Relaxed crystal structures

Li14MgAu (Amm2), relaxed in r2SCAN+rVV10:
{"group": "Amm2", "cell": {"a": 9.806, "b": 5.818, "c": 10.701}, "sites": [["Li", "2a", 0, 0, 0.0116], ["Li", "2a", 0, 0, 0.5], ["Li", "4c", 0.2377, 0, 0.6599], ["Li", "4c", 0.2798, 0, 0.1753], ["Li", "4d", 0, 0.2457, 0.257], ["Li", "4e", 0.5, 0.2405, 0.5614], ["Li", "8f", 0.2619, 0.2437, 0.411], ["Mg", "2b", 0.5, 0, 0.8125], ["Au", "2b", 0.5, 0, 0.3334]]}

Li3MgPd2 (Pmm2), relaxed in r2SCAN+rVV10:
{"group": "Pmm2", "cell": {"a": 2.889, "b": 3.765, "c": 8.13}, "sites": [["Li", "1a", 0, 0, 0], ["Li", "1a", 0, 0, 0.3037], ["Li", "1d", 0.5, 0.5, 0.4729], ["Mg", "1d", 0.5, 0.5, 0.8035], ["Pd", "1a", 0, 0, 0.6458], ["Pd", "1d", 0.5, 0.5, 0.1402]]}

Li3MgPt2 (Fmmm), relaxed in r2SCAN+rVV10:
{"group": "Fmmm", "cell": {"a": 5.445, "b": 8.418, "c": 14.539}, "sites": [["Li", "8i", 0, 0, 0.1583], ["Li", "16m", 0, 0.2391, 0.0805], ["Mg", "8i", 0, 0, 0.3313], ["Pt", "8f", 0.25, 0.25, 0.25], ["Pt", "8g", 0.2526, 0, 0]]}

Li3BaMg (Cmcm), relaxed in r2SCAN+rVV10:
{"group": "Cmcm", "cell": {"a": 6.851, "b": 14.519, "c": 6.006}, "sites": [["Li", "4c", 0, 0.1892, 0.25], ["Li", "8g", 0.2124, 0.8418, 0.25], ["Ba", "4c", 0, 0.5968, 0.25], ["Mg", "4a", 0, 0, 0]]}

Li15Mg4Ge (P4/mmm), relaxed in r2SCAN+rVV10:
{"group": "P4/mmm", "cell": {"a": 4.603, "c": 18.049}, "sites": [["Li", "1a", 0, 0, 0], ["Li", "2e", 0, 0.5, 0.5], ["Li", "2g", 0, 0, 0.1875], ["Li", "2g", 0, 0, 0.3952], ["Li", "4i", 0, 0.5, 0.0786], ["Li", "4i", 0, 0.5, 0.2873], ["Mg", "2h", 0.5, 0.5, 0.1781], ["Mg", "2h", 0.5, 0.5, 0.3943], ["Ge", "1c", 0.5, 0.5, 0]]}

Li4Mg (R-3m), relaxed in r2SCAN+rVV10:
{"group": "R-3m", "cell": {"a": 3.098, "c": 37.982}, "sites": [["Li", "6c", 0, 0, 0.2002], ["Li", "6c", 0, 0, 0.4], ["Mg", "3a", 0, 0, 0]]}

Li2Mg (C2/m), relaxed in r2SCAN+rVV10:
{"group": "C2/m", "cell": {"a": 11.012, "b": 3.366, "c": 6.968, "beta": 108.02}, "sites": [["Li", "4i", 0.0055, 0, 0.2427], ["Li", "4i", 0.3326, 0, 0.9221], ["Mg", "4i", 0.3391, 0, 0.4124]]}

Li3Mg2Hg (Amm2), relaxed in r2SCAN+rVV10:
{"group": "Amm2", "cell": {"a": 4.698, "b": 4.689, "c": 10.151}, "sites": [["Li", "2a", 0, 0, -0.0004], ["Li", "2a", 0, 0, 0.3568], ["Li", "2b", 0.5, 0, 0.5], ["Mg", "2a", 0, 0, 0.6867], ["Mg", "2b", 0.5, 0, 0.1777], ["Hg", "2b", 0.5, 0, 0.8557]]}

Li7Mg5 (C2/m), relaxed in r2SCAN+rVV10:
{"group": "C2/m", "cell": {"a": 10.491, "b": 4.849, "c": 9.643, "beta": 90.29}, "sites": [["Li", "2a", 0, 0, 0], ["Li", "4i", 0.1544, 0, 0.238], ["Li", "4i", 0.3211, 0, 0.481], ["Li", "4i", 0.4879, 0, 0.7327], ["Mg", "2c", 0, 0, 0.5], ["Mg", "4i", 0.1711, 0, 0.7549], ["Mg", "4i", 0.3442, 0, 0.0127]]}

LiMg (Imma), relaxed in r2SCAN+rVV10:
{"group": "Imma", "cell": {"a": 3.423, "b": 4.888, "c": 9.706}, "sites": [["Li", "4e", 0, 0.25, 0.1339], ["Mg", "4e", 0, 0.25, 0.616]]}

Li3Mg (Pmm2), relaxed in r2SCAN+rVV10:
{"group": "Pmm2", "cell": {"a": 3.111, "b": 5.069, "c": 5.238}, "sites": [["Li", "1a", 0, 0, 0], ["Li", "1b", 0, 0.5, 0.3582], ["Li", "1c", 0.5, 0, 0.5008], ["Mg", "1d", 0.5, 0.5, 0.8615]]}

Li5Mg (Amm2), relaxed in r2SCAN+rVV10:
{"group": "Amm2", "cell": {"a": 5.059, "b": 3.119, "c": 15.786}, "sites": [["Li", "2a", 0, 0, 0], ["Li", "2a", 0, 0, 0.3307], ["Li", "2a", 0, 0, 0.6654], ["Li", "2b", 0.5, 0, 0.4505], ["Li", "2b", 0.5, 0, 0.7839], ["Mg", "2b", 0.5, 0, 0.1183]]}

Li13Mg3 (Amm2), relaxed in r2SCAN+rVV10:
{"group": "Amm2", "cell": {"a": 8.707, "b": 8.694, "c": 8.732}, "sites": [["Li", "2a", 0, 0, -0.0013], ["Li", "2a", 0, 0, 0.5], ["Li", "2b", 0.5, 0, 0.4992], ["Li", "4c", 0.2495, 0, 0.2498], ["Li", "4d", 0, 0.2497, 0.2492], ["Li", "4e", 0.5, 0.2485, 0.7489], ["Li", "8f", 0.2491, 0.2493, 0.9993], ["Mg", "2b", 0.5, 0, 0.0011], ["Mg", "4c", 0.247, 0, 0.7479]]}

Li3MgPt2 (Pmm2), relaxed in r2SCAN+rVV10:
{"group": "Pmm2", "cell": {"a": 2.816, "b": 3.856, "c": 7.891}, "sites": [["Li", "1a", 0, 0, 0], ["Li", "1a", 0, 0, 0.3051], ["Li", "1d", 0.5, 0.5, 0.4722], ["Mg", "1d", 0.5, 0.5, 0.8033], ["Pt", "1a", 0, 0, 0.6473], ["Pt", "1d", 0.5, 0.5, 0.1414]]}
